Relaxed structures from a DFT study of the step GeH3* → GeH* + H2(g) (at the two atoms of one dimer (Ge-GeH3 and Ge-H)) on otherwise H-covered Si(001)-2×1

They can include metastable forms, forms that only their symmetry keeps from distorting, and reference structures, such as a clean host or a free molecule. Many lattices were held, and may come from another functional. Learned potentials proposed many of the starting structures, and made any amorphous part.

A slab (3 Ge, 50 H and 110 Si atoms), relaxed in r2SCAN+rVV10 with the first 64 atoms held:
163
Lattice="15.3748 0 0 0 15.3748 0 0 0 22" pbc="T T F"
H 1.922 0.789 4.75
H 5.766 0.789 4.75
H 9.609 0.789 4.75
H 13.453 0.789 4.75
H 1.922 3.055 4.75
H 5.766 3.055 4.75
H 9.609 3.055 4.75
H 13.453 3.055 4.75
H 1.922 4.633 4.75
H 5.766 4.633 4.75
H 9.609 4.633 4.75
H 13.453 4.633 4.75
H 1.922 6.899 4.75
H 5.766 6.899 4.75
H 9.609 6.899 4.75
H 13.453 6.899 4.75
H 1.922 8.476 4.75
H 5.766 8.476 4.75
H 9.609 8.476 4.75
H 13.453 8.476 4.75
H 1.922 10.742 4.75
H 5.766 10.742 4.75
H 9.609 10.742 4.75
H 13.453 10.742 4.75
H 1.922 12.32 4.75
H 5.766 12.32 4.75
H 9.609 12.32 4.75
H 13.453 12.32 4.75
H 1.922 14.586 4.75
H 5.766 14.586 4.75
H 9.609 14.586 4.75
H 13.453 14.586 4.75
Si 1.922 1.922 5.718
Si 5.766 1.922 5.718
Si 9.609 1.922 5.718
Si 13.453 1.922 5.718
Si 1.922 5.766 5.718
Si 5.766 5.766 5.718
Si 9.609 5.766 5.718
Si 13.453 5.766 5.718
Si 1.922 9.609 5.718
Si 5.766 9.609 5.718
Si 9.609 9.609 5.718
Si 13.453 9.609 5.718
Si 1.922 13.453 5.718
Si 5.766 13.453 5.718
Si 9.609 13.453 5.718
Si 13.453 13.453 5.718
Si 0 1.922 7.077
Si 3.844 1.922 7.077
Si 7.687 1.922 7.077
Si 11.531 1.922 7.077
Si 0 5.766 7.077
Si 3.844 5.766 7.077
Si 7.687 5.766 7.077
Si 11.531 5.766 7.077
Si 0 9.609 7.077
Si 3.844 9.609 7.077
Si 7.687 9.609 7.077
Si 11.531 9.609 7.077
Si 0 13.453 7.077
Si 3.844 13.453 7.077
Si 7.687 13.453 7.077
Si 11.531 13.453 7.077
Si 3.876 0 8.432
Si 7.654 0 8.432
Si 11.565 0 8.432
Si 15.342 0 8.433
Si 3.876 3.843 8.432
Si 7.655 3.844 8.433
Si 11.563 3.843 8.432
Si 15.343 3.843 8.432
Si 3.878 7.687 8.434
Si 7.656 7.687 8.435
Si 11.562 7.687 8.435
Si 15.341 7.687 8.434
Si 3.876 11.531 8.432
Si 7.655 11.531 8.433
Si 11.563 11.531 8.432
Si 15.343 11.532 8.432
Si 1.922 0 9.706
Si 9.609 0 9.703
Si 1.922 3.843 9.706
Si 9.609 3.844 9.706
Si 1.922 7.687 9.706
Si 9.609 7.687 9.713
Si 1.922 11.531 9.706
Si 9.609 11.531 9.706
Si 5.764 0 9.872
Si 13.453 0 9.873
Si 5.764 3.842 9.872
Si 13.454 3.841 9.87
Si 5.767 7.687 9.877
Si 13.451 7.687 9.876
Si 5.764 11.532 9.872
Si 13.454 11.534 9.87
Si 1.922 1.922 11.019
Si 9.609 1.92 11.017
Si 1.922 5.765 11.02
Si 9.608 5.763 11.026
Si 1.922 9.609 11.02
Si 9.609 9.612 11.026
Si 1.922 13.453 11.019
Si 9.609 13.454 11.017
Si 5.764 1.921 11.274
Si 13.453 1.921 11.274
Si 5.763 5.762 11.275
Si 13.455 5.759 11.271
Si 5.763 9.612 11.275
Si 13.455 9.615 11.271
Si 5.764 13.454 11.274
Si 13.453 13.454 11.274
Si 0.109 1.922 12.512
Si 3.733 1.922 12.513
Si 7.796 1.916 12.509
Si 11.421 1.915 12.51
Si 7.792 5.743 12.511
Si 11.427 5.736 12.508
Si 0.108 5.763 12.51
Si 3.733 5.765 12.515
Si 0.109 9.611 12.51
Si 3.733 9.609 12.515
Si 7.792 9.632 12.51
Si 11.427 9.639 12.508
Si 0.11 13.453 12.512
Si 3.734 13.453 12.513
Si 7.796 13.459 12.509
Si 11.421 13.459 12.51
Si 0.718 0 13.729
Si 3.125 0 13.73
Si 8.405 0 13.729
Si 10.812 0 13.73
Si 0.717 3.843 13.73
Si 3.125 3.843 13.731
Si 8.403 3.829 13.732
Si 10.811 3.828 13.734
Si 0.711 7.687 13.725
Si 3.117 7.687 13.729
Si 0.717 11.531 13.73
Si 3.125 11.532 13.731
Si 8.403 11.546 13.732
Si 10.811 11.547 13.734
Ge 8.357 7.688 13.795
Ge 10.853 7.687 13.765
H 0.184 0 15.123
H 3.659 0 15.123
H 7.868 0 15.121
H 11.348 0 15.123
H 0.182 3.843 15.123
H 3.659 3.843 15.125
H 7.865 3.824 15.124
H 11.348 3.831 15.127
H 0.178 7.687 15.119
H 3.635 7.687 15.128
H 0.182 11.53 15.123
H 3.659 11.532 15.125
H 7.865 11.549 15.124
H 11.348 11.544 15.127
H 11.41 7.688 15.201
H 5.992 7.715 16.065
Ge 7.522 7.689 16.061
H 7.999 6.434 16.791
H 8.041 8.92 16.804

A slab (3 Ge, 50 H and 110 Si atoms), relaxed in rev-vdW-DF2 with the first 64 atoms held:
163
Lattice="15.3748 0 0 0 15.3748 0 0 0 22" pbc="T T F"
H 1.922 0.789 4.75
H 5.766 0.789 4.75
H 9.609 0.789 4.75
H 13.453 0.789 4.75
H 1.922 3.055 4.75
H 5.766 3.055 4.75
H 9.609 3.055 4.75
H 13.453 3.055 4.75
H 1.922 4.633 4.75
H 5.766 4.633 4.75
H 9.609 4.633 4.75
H 13.453 4.633 4.75
H 1.922 6.899 4.75
H 5.766 6.899 4.75
H 9.609 6.899 4.75
H 13.453 6.899 4.75
H 1.922 8.476 4.75
H 5.766 8.476 4.75
H 9.609 8.476 4.75
H 13.453 8.476 4.75
H 1.922 10.742 4.75
H 5.766 10.742 4.75
H 9.609 10.742 4.75
H 13.453 10.742 4.75
H 1.922 12.32 4.75
H 5.766 12.32 4.75
H 9.609 12.32 4.75
H 13.453 12.32 4.75
H 1.922 14.586 4.75
H 5.766 14.586 4.75
H 9.609 14.586 4.75
H 13.453 14.586 4.75
Si 1.922 1.922 5.718
Si 5.766 1.922 5.718
Si 9.609 1.922 5.718
Si 13.453 1.922 5.718
Si 1.922 5.766 5.718
Si 5.766 5.766 5.718
Si 9.609 5.766 5.718
Si 13.453 5.766 5.718
Si 1.922 9.609 5.718
Si 5.766 9.609 5.718
Si 9.609 9.609 5.718
Si 13.453 9.609 5.718
Si 1.922 13.453 5.718
Si 5.766 13.453 5.718
Si 9.609 13.453 5.718
Si 13.453 13.453 5.718
Si 0 1.922 7.077
Si 3.844 1.922 7.077
Si 7.687 1.922 7.077
Si 11.531 1.922 7.077
Si 0 5.766 7.077
Si 3.844 5.766 7.077
Si 7.687 5.766 7.077
Si 11.531 5.766 7.077
Si 0 9.609 7.077
Si 3.844 9.609 7.077
Si 7.687 9.609 7.077
Si 11.531 9.609 7.077
Si 0 13.453 7.077
Si 3.844 13.453 7.077
Si 7.687 13.453 7.077
Si 11.531 13.453 7.077
Si 3.876 0 8.443
Si 7.654 0 8.443
Si 11.565 0 8.443
Si 15.342 0 8.443
Si 3.876 3.843 8.442
Si 7.655 3.844 8.444
Si 11.564 3.843 8.443
Si 15.343 3.843 8.442
Si 3.878 7.687 8.445
Si 7.657 7.687 8.446
Si 11.562 7.687 8.446
Si 15.34 7.687 8.445
Si 3.876 11.532 8.442
Si 7.655 11.531 8.444
Si 11.564 11.532 8.443
Si 15.343 11.532 8.442
Si 1.922 0 9.726
Si 9.609 0 9.724
Si 1.922 3.844 9.726
Si 9.61 3.844 9.727
Si 1.922 7.687 9.727
Si 9.609 7.687 9.735
Si 1.922 11.531 9.726
Si 9.61 11.531 9.727
Si 5.764 0 9.89
Si 13.454 0 9.891
Si 5.764 3.842 9.89
Si 13.455 3.84 9.887
Si 5.767 7.687 9.895
Si 13.45 7.687 9.895
Si 5.764 11.532 9.89
Si 13.455 11.534 9.887
Si 9.609 1.92 11.048
Si 9.609 13.454 11.049
Si 1.922 1.922 11.051
Si 1.922 5.765 11.051
Si 9.61 5.763 11.059
Si 1.922 9.609 11.051
Si 9.611 9.612 11.058
Si 1.922 13.453 11.051
Si 5.764 1.921 11.299
Si 13.453 1.921 11.3
Si 5.763 5.762 11.3
Si 13.455 5.759 11.297
Si 5.763 9.613 11.3
Si 13.455 9.616 11.297
Si 5.764 13.454 11.299
Si 13.453 13.454 11.3
Si 7.794 1.915 12.548
Si 11.424 1.915 12.549
Si 7.789 5.741 12.549
Si 11.432 5.735 12.55
Si 0.106 5.763 12.55
Si 0.106 9.611 12.55
Si 7.79 9.634 12.549
Si 11.432 9.64 12.55
Si 7.794 13.459 12.548
Si 11.424 13.459 12.549
Si 0.107 1.922 12.552
Si 3.737 1.922 12.552
Si 3.735 5.765 12.554
Si 3.736 9.609 12.554
Si 0.107 13.453 12.552
Si 3.737 13.453 12.552
Si 0.713 0 13.783
Si 3.13 0 13.783
Si 8.4 0 13.782
Si 10.816 0 13.782
Si 0.713 3.843 13.783
Si 3.13 3.843 13.784
Si 8.399 3.827 13.785
Si 10.816 3.826 13.788
Si 0.706 7.687 13.778
Si 3.121 7.687 13.782
Ge 8.352 7.688 13.848
Ge 10.866 7.687 13.826
Si 0.713 11.531 13.783
Si 3.13 11.532 13.784
Si 8.399 11.547 13.785
Si 10.816 11.548 13.788
H 0.167 -0.001 15.186
H 3.676 0 15.186
H 7.851 0 15.184
H 11.364 0 15.185
H 0.166 3.843 15.186
H 3.676 3.843 15.187
H 7.85 3.824 15.187
H 11.364 3.829 15.19
H 0.161 7.687 15.182
H 3.651 7.687 15.19
H 0.166 11.53 15.186
H 3.677 11.532 15.187
H 7.85 11.549 15.187
H 11.364 11.547 15.19
H 11.436 7.688 15.273
H 5.957 7.716 16.123
Ge 7.499 7.689 16.127
H 7.977 6.423 16.862
H 8.02 8.93 16.876

A slab (3 Ge, 50 H and 110 Si atoms), relaxed in PBEsol with the first 64 atoms held:
163
Lattice="15.3748 0 0 0 15.3748 0 0 0 22" pbc="T T F"
H 1.922 0.789 4.75
H 5.766 0.789 4.75
H 9.609 0.789 4.75
H 13.453 0.789 4.75
H 1.922 3.055 4.75
H 5.766 3.055 4.75
H 9.609 3.055 4.75
H 13.453 3.055 4.75
H 1.922 4.633 4.75
H 5.766 4.633 4.75
H 9.609 4.633 4.75
H 13.453 4.633 4.75
H 1.922 6.899 4.75
H 5.766 6.899 4.75
H 9.609 6.899 4.75
H 13.453 6.899 4.75
H 1.922 8.476 4.75
H 5.766 8.476 4.75
H 9.609 8.476 4.75
H 13.453 8.476 4.75
H 1.922 10.742 4.75
H 5.766 10.742 4.75
H 9.609 10.742 4.75
H 13.453 10.742 4.75
H 1.922 12.32 4.75
H 5.766 12.32 4.75
H 9.609 12.32 4.75
H 13.453 12.32 4.75
H 1.922 14.586 4.75
H 5.766 14.586 4.75
H 9.609 14.586 4.75
H 13.453 14.586 4.75
Si 1.922 1.922 5.718
Si 5.766 1.922 5.718
Si 9.609 1.922 5.718
Si 13.453 1.922 5.718
Si 1.922 5.766 5.718
Si 5.766 5.766 5.718
Si 9.609 5.766 5.718
Si 13.453 5.766 5.718
Si 1.922 9.609 5.718
Si 5.766 9.609 5.718
Si 9.609 9.609 5.718
Si 13.453 9.609 5.718
Si 1.922 13.453 5.718
Si 5.766 13.453 5.718
Si 9.609 13.453 5.718
Si 13.453 13.453 5.718
Si 0 1.922 7.077
Si 3.844 1.922 7.077
Si 7.687 1.922 7.077
Si 11.531 1.922 7.077
Si 0 5.766 7.077
Si 3.844 5.766 7.077
Si 7.687 5.766 7.077
Si 11.531 5.766 7.077
Si 0 9.609 7.077
Si 3.844 9.609 7.077
Si 7.687 9.609 7.077
Si 11.531 9.609 7.077
Si 0 13.453 7.077
Si 3.844 13.453 7.077
Si 7.687 13.453 7.077
Si 11.531 13.453 7.077
Si 3.878 0 8.432
Si 7.652 0 8.432
Si 11.566 0 8.432
Si 15.34 0 8.433
Si 3.878 3.843 8.432
Si 7.653 3.844 8.433
Si 11.566 3.843 8.433
Si 15.341 3.843 8.432
Si 3.879 7.687 8.434
Si 7.654 7.687 8.435
Si 11.564 7.687 8.435
Si 15.339 7.687 8.434
Si 3.878 11.532 8.432
Si 7.653 11.531 8.433
Si 11.566 11.531 8.433
Si 15.341 11.532 8.432
Si 1.922 0 9.705
Si 9.609 0 9.702
Si 1.922 3.843 9.705
Si 9.61 3.844 9.706
Si 1.922 7.687 9.705
Si 9.609 7.687 9.711
Si 1.922 11.531 9.705
Si 9.61 11.531 9.706
Si 5.764 0 9.874
Si 13.453 0 9.874
Si 5.765 3.842 9.873
Si 13.454 3.841 9.872
Si 5.767 7.687 9.877
Si 13.451 7.687 9.877
Si 5.764 11.533 9.873
Si 13.454 11.533 9.872
Si 1.922 1.922 11.021
Si 9.609 1.92 11.019
Si 1.922 5.765 11.021
Si 9.61 5.764 11.027
Si 1.922 9.609 11.021
Si 9.61 9.611 11.026
Si 1.922 13.453 11.021
Si 9.609 13.454 11.019
Si 5.764 1.921 11.273
Si 13.453 1.921 11.273
Si 5.764 5.762 11.274
Si 13.455 5.76 11.272
Si 5.764 9.613 11.274
Si 13.455 9.614 11.272
Si 5.764 13.454 11.273
Si 13.453 13.454 11.273
Si 0.108 1.921 12.511
Si 3.734 1.921 12.511
Si 7.795 1.916 12.508
Si 11.422 1.915 12.508
Si 7.792 5.745 12.509
Si 11.428 5.738 12.509
Si 0.108 5.764 12.51
Si 3.734 5.765 12.511
Si 0.108 9.61 12.51
Si 3.734 9.61 12.511
Si 7.793 9.63 12.509
Si 11.428 9.636 12.509
Si 0.108 13.453 12.511
Si 3.734 13.453 12.511
Si 7.795 13.46 12.508
Si 11.422 13.46 12.508
Si 0.721 0 13.725
Si 3.121 0 13.725
Si 8.409 0 13.725
Si 10.808 0 13.725
Si 0.722 3.843 13.725
Si 3.121 3.843 13.725
Si 8.408 3.829 13.726
Si 10.808 3.827 13.728
Si 0.719 7.687 13.722
Si 3.118 7.687 13.723
Si 0.721 11.531 13.725
Si 3.121 11.532 13.725
Si 8.408 11.545 13.726
Si 10.808 11.547 13.728
Ge 8.359 7.688 13.793
Ge 10.85 7.687 13.767
H 0.187 -0.001 15.133
H 3.655 0 15.133
H 7.872 0 15.132
H 11.344 0 15.133
H 0.187 3.843 15.133
H 3.655 3.843 15.134
H 7.873 3.828 15.134
H 11.344 3.829 15.136
H 0.186 7.687 15.131
H 3.65 7.688 15.133
H 0.187 11.53 15.133
H 3.655 11.532 15.134
H 7.873 11.546 15.134
H 11.344 11.547 15.136
H 11.406 7.688 15.211
H 5.98 7.713 16.051
Ge 7.517 7.688 16.059
H 7.995 6.425 16.79
H 8.035 8.926 16.805

A slab (3 Ge, 48 H and 110 Si atoms), relaxed in r2SCAN+rVV10 with the first 64 atoms held:
161
Lattice="15.3748 0 0 0 15.3748 0 0 0 20" pbc="T T F"
H 1.922 0.789 4.75
H 5.766 0.789 4.75
H 9.609 0.789 4.75
H 13.453 0.789 4.75
H 1.922 3.055 4.75
H 5.766 3.055 4.75
H 9.609 3.055 4.75
H 13.453 3.055 4.75
H 1.922 4.633 4.75
H 5.766 4.633 4.75
H 9.609 4.633 4.75
H 13.453 4.633 4.75
H 1.922 6.899 4.75
H 5.766 6.899 4.75
H 9.609 6.899 4.75
H 13.453 6.899 4.75
H 1.922 8.476 4.75
H 5.766 8.476 4.75
H 9.609 8.476 4.75
H 13.453 8.476 4.75
H 1.922 10.742 4.75
H 5.766 10.742 4.75
H 9.609 10.742 4.75
H 13.453 10.742 4.75
H 1.922 12.32 4.75
H 5.766 12.32 4.75
H 9.609 12.32 4.75
H 13.453 12.32 4.75
H 1.922 14.586 4.75
H 5.766 14.586 4.75
H 9.609 14.586 4.75
H 13.453 14.586 4.75
Si 1.922 1.922 5.718
Si 5.766 1.922 5.718
Si 9.609 1.922 5.718
Si 13.453 1.922 5.718
Si 1.922 5.766 5.718
Si 5.766 5.766 5.718
Si 9.609 5.766 5.718
Si 13.453 5.766 5.718
Si 1.922 9.609 5.718
Si 5.766 9.609 5.718
Si 9.609 9.609 5.718
Si 13.453 9.609 5.718
Si 1.922 13.453 5.718
Si 5.766 13.453 5.718
Si 9.609 13.453 5.718
Si 13.453 13.453 5.718
Si 0 1.922 7.077
Si 3.844 1.922 7.077
Si 7.687 1.922 7.077
Si 11.531 1.922 7.077
Si 0 5.766 7.077
Si 3.844 5.766 7.077
Si 7.687 5.766 7.077
Si 11.531 5.766 7.077
Si 0 9.609 7.077
Si 3.844 9.609 7.077
Si 7.687 9.609 7.077
Si 11.531 9.609 7.077
Si 0 13.453 7.077
Si 3.844 13.453 7.077
Si 7.687 13.453 7.077
Si 11.531 13.453 7.077
Si 3.877 0.001 8.431
Si 7.654 0 8.431
Si 11.569 0.001 8.427
Si 15.347 0.001 8.429
Si 3.883 3.844 8.433
Si 7.658 3.845 8.434
Si 11.575 3.839 8.422
Si 15.352 3.843 8.43
Si 3.878 7.689 8.437
Si 7.654 7.688 8.438
Si 11.56 7.692 8.437
Si 15.344 7.687 8.433
Si 3.865 11.534 8.427
Si 7.649 11.529 8.437
Si 11.543 11.523 8.445
Si 15.338 11.532 8.428
Si 1.925 0.002 9.704
Si 1.93 3.848 9.706
Si 9.624 3.827 9.69
Si 1.923 7.689 9.709
Si 9.606 7.676 9.718
Si 1.915 11.534 9.704
Si 9.585 11.496 9.742
Si 9.613 15.368 9.693
Si 5.765 0.007 9.872
Si 13.459 0.003 9.864
Si 13.462 3.837 9.86
Si 5.77 3.857 9.879
Si 5.768 7.696 9.884
Si 13.453 7.688 9.872
Si 5.75 11.544 9.862
Si 13.447 11.537 9.862
Si 1.927 1.925 11.017
Si 9.615 1.911 11.01
Si 9.642 5.74 11.002
Si 1.933 5.768 11.024
Si 1.912 9.614 11.02
Si 1.923 13.455 11.017
Si 9.614 13.451 11.009
Si 9.584 9.562 11.089
Si 5.767 1.929 11.272
Si 13.461 1.92 11.266
Si 5.769 5.777 11.291
Si 13.467 5.753 11.256
Si 5.739 9.636 11.266
Si 13.453 9.621 11.26
Si 5.761 13.46 11.27
Si 13.461 13.46 11.261
Si 0.114 1.925 12.508
Si 3.736 1.928 12.513
Si 7.803 1.919 12.503
Si 11.429 1.913 12.499
Si 7.835 5.728 12.469
Si 11.451 5.728 12.497
Si 0.11 5.763 12.501
Si 3.735 5.779 12.534
Si 0.097 9.618 12.506
Si 3.717 9.615 12.521
Si 11.439 9.638 12.518
Si 0.11 13.458 12.507
Si 3.732 13.456 12.514
Si 7.802 13.483 12.493
Si 11.432 13.469 12.493
Si 7.721 9.664 12.582
Si 0.718 0.003 13.727
Si 3.126 0.005 13.729
Si 8.412 0.01 13.725
Si 10.819 0.002 13.723
Si 0.717 3.847 13.727
Si 3.125 3.848 13.734
Si 8.423 3.83 13.716
Si 10.829 3.823 13.726
Si 0.687 7.69 13.715
Si 3.091 7.697 13.742
Si 0.709 11.537 13.728
Si 3.116 11.538 13.735
Si 8.437 11.597 13.73
Si 10.838 11.563 13.723
Ge 10.932 7.679 13.784
Ge 8.448 7.549 13.887
H 5.785 7.681 14.005
Ge 6.605 8.778 14.839
H 0.182 0.003 15.119
H 3.658 0.003 15.123
H 7.874 0.003 15.117
H 0.178 3.846 15.118
H 3.654 3.838 15.13
H 11.368 3.824 15.117
H 7.878 3.851 15.106
H 0.136 7.686 15.103
H 0.168 11.539 15.118
H 3.646 11.537 15.13
H 7.942 11.643 15.135
H 11.372 11.566 15.116
H 11.359 15.372 15.114
H 3.546 7.709 15.162
H 11.528 7.661 15.203

A slab (3 Ge, 48 H and 110 Si atoms), relaxed in rev-vdW-DF2 with the first 64 atoms held:
161
Lattice="15.3748 0 0 0 15.3748 0 0 0 20" pbc="T T F"
H 1.922 0.789 4.75
H 5.766 0.789 4.75
H 9.609 0.789 4.75
H 13.453 0.789 4.75
H 1.922 3.055 4.75
H 5.766 3.055 4.75
H 9.609 3.055 4.75
H 13.453 3.055 4.75
H 1.922 4.633 4.75
H 5.766 4.633 4.75
H 9.609 4.633 4.75
H 13.453 4.633 4.75
H 1.922 6.899 4.75
H 5.766 6.899 4.75
H 9.609 6.899 4.75
H 13.453 6.899 4.75
H 1.922 8.476 4.75
H 5.766 8.476 4.75
H 9.609 8.476 4.75
H 13.453 8.476 4.75
H 1.922 10.742 4.75
H 5.766 10.742 4.75
H 9.609 10.742 4.75
H 13.453 10.742 4.75
H 1.922 12.32 4.75
H 5.766 12.32 4.75
H 9.609 12.32 4.75
H 13.453 12.32 4.75
H 1.922 14.586 4.75
H 5.766 14.586 4.75
H 9.609 14.586 4.75
H 13.453 14.586 4.75
Si 1.922 1.922 5.718
Si 5.766 1.922 5.718
Si 9.609 1.922 5.718
Si 13.453 1.922 5.718
Si 1.922 5.766 5.718
Si 5.766 5.766 5.718
Si 9.609 5.766 5.718
Si 13.453 5.766 5.718
Si 1.922 9.609 5.718
Si 5.766 9.609 5.718
Si 9.609 9.609 5.718
Si 13.453 9.609 5.718
Si 1.922 13.453 5.718
Si 5.766 13.453 5.718
Si 9.609 13.453 5.718
Si 13.453 13.453 5.718
Si 0 1.922 7.077
Si 3.844 1.922 7.077
Si 7.687 1.922 7.077
Si 11.531 1.922 7.077
Si 0 5.766 7.077
Si 3.844 5.766 7.077
Si 7.687 5.766 7.077
Si 11.531 5.766 7.077
Si 0 9.609 7.077
Si 3.844 9.609 7.077
Si 7.687 9.609 7.077
Si 11.531 9.609 7.077
Si 0 13.453 7.077
Si 3.844 13.453 7.077
Si 7.687 13.453 7.077
Si 11.531 13.453 7.077
Si 3.878 0.001 8.443
Si 7.654 0 8.442
Si 11.569 0.001 8.439
Si 15.349 0.001 8.441
Si 3.883 3.844 8.445
Si 7.658 3.845 8.446
Si 11.574 3.839 8.434
Si 15.353 3.843 8.441
Si 3.878 7.689 8.449
Si 7.653 7.688 8.449
Si 11.561 7.692 8.448
Si 15.344 7.688 8.445
Si 3.864 11.534 8.438
Si 7.65 11.529 8.448
Si 15.338 11.533 8.44
Si 11.541 11.523 8.457
Si 1.925 0.004 9.729
Si 1.93 3.849 9.73
Si 9.624 3.825 9.713
Si 1.923 7.691 9.732
Si 9.606 7.673 9.74
Si 1.915 11.535 9.728
Si 9.614 15.365 9.715
Si 9.584 11.492 9.767
Si 5.765 0.008 9.893
Si 13.461 0.003 9.884
Si 13.462 3.836 9.878
Si 5.77 3.857 9.901
Si 5.767 7.695 9.904
Si 13.453 7.688 9.892
Si 5.749 11.545 9.88
Si 13.447 11.54 9.88
Si 9.616 1.909 11.044
Si 9.644 5.739 11.037
Si 9.614 13.448 11.043
Si 1.928 1.927 11.053
Si 1.934 5.769 11.059
Si 1.911 9.615 11.055
Si 9.585 9.557 11.123
Si 1.924 13.457 11.053
Si 5.768 1.929 11.302
Si 13.462 1.921 11.294
Si 5.77 5.778 11.321
Si 13.468 5.752 11.282
Si 5.739 9.636 11.293
Si 13.453 9.623 11.285
Si 5.761 13.46 11.299
Si 13.462 13.461 11.289
Si 7.802 1.919 12.544
Si 11.434 1.911 12.54
Si 7.834 5.734 12.513
Si 11.457 5.726 12.539
Si 0.106 5.763 12.541
Si 0.091 9.619 12.547
Si 0.108 13.459 12.55
Si 7.799 13.482 12.535
Si 11.436 13.469 12.534
Si 0.112 1.926 12.551
Si 3.74 1.929 12.556
Si 3.738 5.781 12.577
Si 3.72 9.614 12.562
Si 11.444 9.638 12.559
Si 7.72 9.653 12.621
Si 3.736 13.456 12.557
Si 0.714 0.005 13.781
Si 3.131 0.006 13.784
Si 8.408 0.009 13.779
Si 10.824 0.001 13.777
Si 0.713 3.849 13.781
Si 3.13 3.849 13.789
Si 8.42 3.831 13.768
Si 10.834 3.822 13.779
Si 0.677 7.691 13.768
Si 3.09 7.698 13.795
Ge 10.946 7.678 13.845
Si 0.702 11.537 13.782
Si 3.119 11.538 13.789
Si 8.432 11.591 13.778
Si 10.843 11.562 13.775
Ge 8.44 7.545 13.972
H 5.764 7.652 14.024
Ge 6.55 8.782 14.885
H 0.166 0.004 15.183
H 3.675 0.004 15.188
H 7.859 0.001 15.181
H 0.161 3.849 15.182
H 3.67 3.84 15.195
H 11.386 3.821 15.179
H 7.863 3.85 15.168
H 0.112 7.687 15.164
H 3.547 7.711 15.228
H 0.15 11.539 15.182
H 3.66 11.536 15.193
H 7.927 11.636 15.193
H 11.386 11.565 15.179
H 11.376 15.371 15.177
H 11.568 7.661 15.269

A slab (3 Ge, 48 H and 110 Si atoms), relaxed in PBEsol with the first 64 atoms held:
161
Lattice="15.3748 0 0 0 15.3748 0 0 0 20" pbc="T T F"
H 1.922 0.789 4.75
H 5.766 0.789 4.75
H 9.609 0.789 4.75
H 13.453 0.789 4.75
H 1.922 3.055 4.75
H 5.766 3.055 4.75
H 9.609 3.055 4.75
H 13.453 3.055 4.75
H 1.922 4.633 4.75
H 5.766 4.633 4.75
H 9.609 4.633 4.75
H 13.453 4.633 4.75
H 1.922 6.899 4.75
H 5.766 6.899 4.75
H 9.609 6.899 4.75
H 13.453 6.899 4.75
H 1.922 8.476 4.75
H 5.766 8.476 4.75
H 9.609 8.476 4.75
H 13.453 8.476 4.75
H 1.922 10.742 4.75
H 5.766 10.742 4.75
H 9.609 10.742 4.75
H 13.453 10.742 4.75
H 1.922 12.32 4.75
H 5.766 12.32 4.75
H 9.609 12.32 4.75
H 13.453 12.32 4.75
H 1.922 14.586 4.75
H 5.766 14.586 4.75
H 9.609 14.586 4.75
H 13.453 14.586 4.75
Si 1.922 1.922 5.718
Si 5.766 1.922 5.718
Si 9.609 1.922 5.718
Si 13.453 1.922 5.718
Si 1.922 5.766 5.718
Si 5.766 5.766 5.718
Si 9.609 5.766 5.718
Si 13.453 5.766 5.718
Si 1.922 9.609 5.718
Si 5.766 9.609 5.718
Si 9.609 9.609 5.718
Si 13.453 9.609 5.718
Si 1.922 13.453 5.718
Si 5.766 13.453 5.718
Si 9.609 13.453 5.718
Si 13.453 13.453 5.718
Si 0 1.922 7.077
Si 3.844 1.922 7.077
Si 7.687 1.922 7.077
Si 11.531 1.922 7.077
Si 0 5.766 7.077
Si 3.844 5.766 7.077
Si 7.687 5.766 7.077
Si 11.531 5.766 7.077
Si 0 9.609 7.077
Si 3.844 9.609 7.077
Si 7.687 9.609 7.077
Si 11.531 9.609 7.077
Si 0 13.453 7.077
Si 3.844 13.453 7.077
Si 7.687 13.453 7.077
Si 11.531 13.453 7.077
Si 3.879 0.001 8.431
Si 7.652 0 8.431
Si 11.569 0 8.429
Si 15.344 0.001 8.429
Si 3.885 3.844 8.433
Si 7.657 3.844 8.434
Si 11.579 3.839 8.423
Si 15.35 3.843 8.431
Si 3.879 7.688 8.436
Si 7.652 7.687 8.436
Si 11.567 7.691 8.435
Si 15.343 7.688 8.435
Si 3.861 11.535 8.424
Si 7.648 11.53 8.435
Si 11.544 11.524 8.445
Si 15.334 11.532 8.43
Si 1.924 0.004 9.703
Si 1.93 3.85 9.705
Si 9.626 3.821 9.688
Si 1.924 7.691 9.71
Si 9.609 7.666 9.708
Si 1.913 11.534 9.705
Si 9.585 11.491 9.741
Si 9.612 15.362 9.695
Si 5.765 0.008 9.873
Si 13.458 0.003 9.866
Si 13.462 3.84 9.866
Si 5.771 3.858 9.879
Si 5.768 7.694 9.881
Si 13.454 7.688 9.876
Si 13.446 11.536 9.867
Si 5.746 11.552 9.852
Si 1.926 1.926 11.018
Si 9.615 1.907 11.013
Si 9.646 5.735 11.001
Si 1.933 5.769 11.027
Si 1.917 9.615 11.026
Si 9.61 13.444 11.014
Si 1.922 13.457 11.019
Si 9.593 9.55 11.076
Si 5.738 9.642 11.245
Si 5.768 1.931 11.27
Si 13.46 1.921 11.267
Si 5.774 5.777 11.289
Si 13.467 5.758 11.265
Si 13.455 9.618 11.266
Si 5.761 13.461 11.269
Si 13.459 13.459 11.263
Si 0.113 1.927 12.508
Si 3.738 1.93 12.509
Si 7.801 1.918 12.502
Si 11.43 1.912 12.5
Si 7.836 5.73 12.465
Si 11.446 5.735 12.506
Si 0.114 5.769 12.507
Si 3.742 5.777 12.527
Si 0.102 9.615 12.512
Si 3.732 9.623 12.52
Si 11.436 9.635 12.521
Si 7.724 9.662 12.545
Si 0.109 13.459 12.507
Si 3.733 13.46 12.511
Si 7.797 13.476 12.499
Si 11.431 13.467 12.494
Si 0.723 0.005 13.722
Si 3.123 0.008 13.723
Si 8.413 0.008 13.722
Si 10.812 0.001 13.72
Si 0.723 3.849 13.723
Si 3.123 3.849 13.728
Si 8.427 3.83 13.71
Si 10.824 3.823 13.723
H 5.747 7.59 13.743
Si 0.714 7.692 13.722
Si 3.118 7.699 13.731
Si 0.715 11.539 13.724
Si 3.115 11.543 13.731
Si 8.433 11.577 13.72
Si 10.827 11.561 13.719
Ge 10.902 7.684 13.791
Ge 8.414 7.559 13.889
Ge 6.437 8.763 14.63
H 0.188 0.005 15.13
H 3.655 0.006 15.132
H 7.877 0.003 15.13
H 0.187 3.845 15.131
H 3.653 3.838 15.138
H 11.361 3.82 15.13
H 7.881 3.852 15.114
H 0.164 7.688 15.124
H 0.176 11.543 15.131
H 3.645 11.543 15.14
H 7.918 11.573 15.135
H 11.359 11.56 15.128
H 11.351 15.37 15.127
H 3.604 7.719 15.159
H 11.491 7.668 15.221
